Relaxed surfaces of CaLa2WO7 (P21/c)

Miller indices refer to the conventional cell with roughly a = 8.7 Å, b = 5.7 Å, c = 12.5 Å, beta = 105.2°. A slab's termination, or an adsorbate's site, needn't be the most stable one. Unless it was free, the lattice is the bulk crystal's, which may come from another functional.

A (100) slab (8 Ca, 16 La, 56 O and 8 W atoms), relaxed in r2SCAN+rVV10:
88
Lattice="5.7505 0 0 0 12.4069 0 0 0 32.6596" pbc="T T F"
O 2.391 4.373 7.728
O 0.484 10.577 7.728
Ca 0.19 5.111 8.073
Ca 2.685 11.314 8.073
O 1.403 0.022 9.4
O 4.184 5.658 9.42
O 1.473 6.225 9.4
O 4.441 11.861 9.42
W 2.699 4.464 9.518
W 0.177 10.667 9.518
O 0.828 3.735 9.72
O 2.048 9.938 9.72
O 3.573 2.929 9.909
O 5.052 9.132 9.909
La 5.703 1.603 10.346
La 2.922 7.807 10.346
O 2.523 4.883 11.446
O 0.352 11.086 11.446
La 0.11 5.567 11.457
La 2.765 11.77 11.457
O 4.277 1.004 12.125
O 1.457 1.266 12.072
O 4.348 7.208 12.125
O 1.419 7.47 12.072
La 2.958 2.912 12.727
O 5.442 3.511 12.694
La 5.668 9.116 12.727
O 3.184 9.715 12.694
La 0.066 0.628 13.86
La 2.809 6.832 13.86
O 0.513 5.594 14.183
O 2.362 11.797 14.183
O 3.669 4.698 14.286
O 4.956 10.901 14.286
W 5.496 3.931 14.578
W 3.13 10.135 14.578
O 1.288 2.886 14.788
O 1.587 9.089 14.788
O 4.315 2.307 14.899
O 4.311 8.511 14.899
O 0.487 0.11 16.287
Ca 2.886 0.606 16.306
O 2.389 6.313 16.287
Ca 5.739 6.81 16.306
Ca 2.864 3.969 16.354
O 5.264 4.465 16.372
Ca 0.011 10.172 16.354
O 3.362 10.669 16.372
O 1.436 2.267 17.76
O 1.44 8.471 17.76
O 4.462 1.689 17.872
O 4.163 7.892 17.872
W 0.255 0.644 18.081
W 2.62 6.847 18.081
O 0.794 6.081 18.374
O 2.081 12.284 18.374
O 3.388 5.185 18.476
O 5.237 11.388 18.476
La 5.684 3.947 18.8
La 2.942 10.15 18.8
La 2.793 1.663 19.932
La 0.082 7.866 19.932
O 0.308 1.064 19.966
O 2.567 7.267 19.966
O 1.473 3.571 20.535
O 1.402 9.774 20.535
O 4.294 3.309 20.588
O 4.332 9.512 20.588
La 2.985 5.211 21.203
O 5.398 5.896 21.213
La 5.64 11.415 21.203
O 3.228 12.099 21.213
La 0.047 2.972 22.313
La 2.828 9.175 22.313
O 2.177 1.646 22.75
O 0.698 7.849 22.75
O 4.923 0.84 22.94
O 3.703 7.043 22.94
W 3.052 0.111 23.142
W 5.574 6.315 23.142
O 1.309 5.12 23.239
O 1.566 11.324 23.239
O 4.348 4.553 23.259
O 4.278 10.756 23.259
Ca 3.066 5.667 24.587
Ca 5.56 11.871 24.587
O 3.359 0.202 24.931
O 5.266 6.405 24.931

A (100) slab (12 Ca, 24 La, 84 O and 12 W atoms), relaxed in r2SCAN+rVV10 with the first 52 atoms held:
132
Lattice="5.7505 0 0 0 12.4069 0 0 0 41.1222" pbc="T T F"
O 0.503 0.115 16.283
Ca 2.912 0.603 16.301
O 2.372 6.319 16.283
Ca 5.714 6.806 16.301
Ca 2.838 3.972 16.359
O 5.248 4.459 16.377
Ca 0.037 10.176 16.359
O 3.378 10.663 16.377
O 1.448 2.272 17.762
O 1.427 8.476 17.762
O 4.479 1.688 17.877
O 4.147 7.891 17.877
W 0.277 0.648 18.076
W 2.598 6.851 18.076
O 0.775 6.081 18.366
O 2.1 12.285 18.366
O 3.366 5.185 18.472
O 5.259 11.389 18.472
La 5.666 3.949 18.807
La 2.96 10.152 18.807
La 2.816 1.662 19.933
La 0.059 7.866 19.933
O 0.335 1.058 19.964
O 2.54 7.261 19.964
O 1.469 3.549 20.523
O 1.406 9.752 20.523
O 4.281 3.314 20.599
O 4.345 9.517 20.599
La 2.935 5.2 21.189
O 5.415 5.805 21.158
La 5.691 11.403 21.189
O 3.211 12.008 21.158
La 0.084 2.914 22.315
La 2.791 9.117 22.315
O 2.384 1.677 22.65
O 0.491 7.88 22.65
O 4.975 0.781 22.756
O 3.65 6.984 22.756
W 3.153 0.011 23.046
W 5.473 6.215 23.046
O 1.272 5.175 23.245
O 1.604 11.378 23.245
O 4.302 4.59 23.361
O 4.323 10.793 23.361
O 0.503 2.403 24.745
O 2.372 8.606 24.745
Ca 0.037 0.056 24.821
O 3.378 0.543 24.84
Ca 2.912 2.89 24.764
Ca 2.838 6.26 24.821
O 5.248 6.747 24.84
Ca 5.714 9.094 24.764
O 2.39 4.371 7.727
O 0.485 10.575 7.727
Ca 0.19 5.11 8.071
Ca 2.685 11.313 8.071
O 1.405 0.022 9.4
O 4.183 5.658 9.419
O 1.47 6.225 9.4
O 4.442 11.861 9.419
W 2.698 4.463 9.517
W 0.177 10.666 9.517
O 0.828 3.734 9.719
O 2.048 9.937 9.719
O 3.574 2.93 9.91
O 5.052 9.133 9.91
La 5.701 1.601 10.345
La 2.925 7.804 10.345
O 2.522 4.881 11.446
O 0.354 11.085 11.446
La 0.108 5.564 11.456
La 2.767 11.768 11.456
O 4.277 1.003 12.124
O 1.456 1.265 12.072
O 4.349 7.207 12.124
O 1.42 7.469 12.072
La 2.954 2.911 12.728
O 5.432 3.512 12.696
La 5.671 9.114 12.728
O 3.194 9.716 12.696
La 0.069 0.629 13.859
La 2.806 6.833 13.859
O 0.5 5.594 14.188
O 2.376 11.797 14.188
O 3.657 4.694 14.289
O 4.969 10.898 14.289
W 5.483 3.931 14.582
W 3.142 10.134 14.582
O 1.277 2.889 14.788
O 1.598 9.092 14.788
O 4.307 2.301 14.899
O 4.319 8.504 14.899
O 1.443 4.562 26.223
O 1.432 10.765 26.223
O 4.473 3.974 26.334
O 4.153 10.177 26.334
W 0.267 2.931 26.54
W 2.608 9.135 26.54
O 2.094 2.168 26.833
O 0.781 8.371 26.833
O 5.251 1.269 26.934
O 3.375 7.472 26.934
La 2.944 0.03 27.263
La 5.681 6.233 27.263
O 0.318 3.35 28.426
La 2.796 3.952 28.395
O 2.557 9.553 28.426
La 0.079 10.155 28.395
O 1.473 5.859 28.999
O 1.402 12.062 28.999
O 4.295 5.597 29.05
O 4.331 11.8 29.05
La 5.642 1.298 29.666
O 3.229 1.981 29.676
La 2.984 7.501 29.666
O 5.397 8.184 29.676
La 0.05 5.261 30.777
La 2.826 11.465 30.777
O 2.176 3.932 31.212
O 0.699 10.136 31.212
O 4.923 3.129 31.403
O 3.703 9.332 31.403
W 3.053 2.399 31.605
W 5.573 8.603 31.605
O 4.28 0.637 31.722
O 1.567 1.204 31.703
O 4.346 6.841 31.722
O 1.308 7.408 31.703
Ca 5.56 1.753 33.051
Ca 3.065 7.956 33.051
O 3.36 2.491 33.395
O 5.266 8.694 33.395
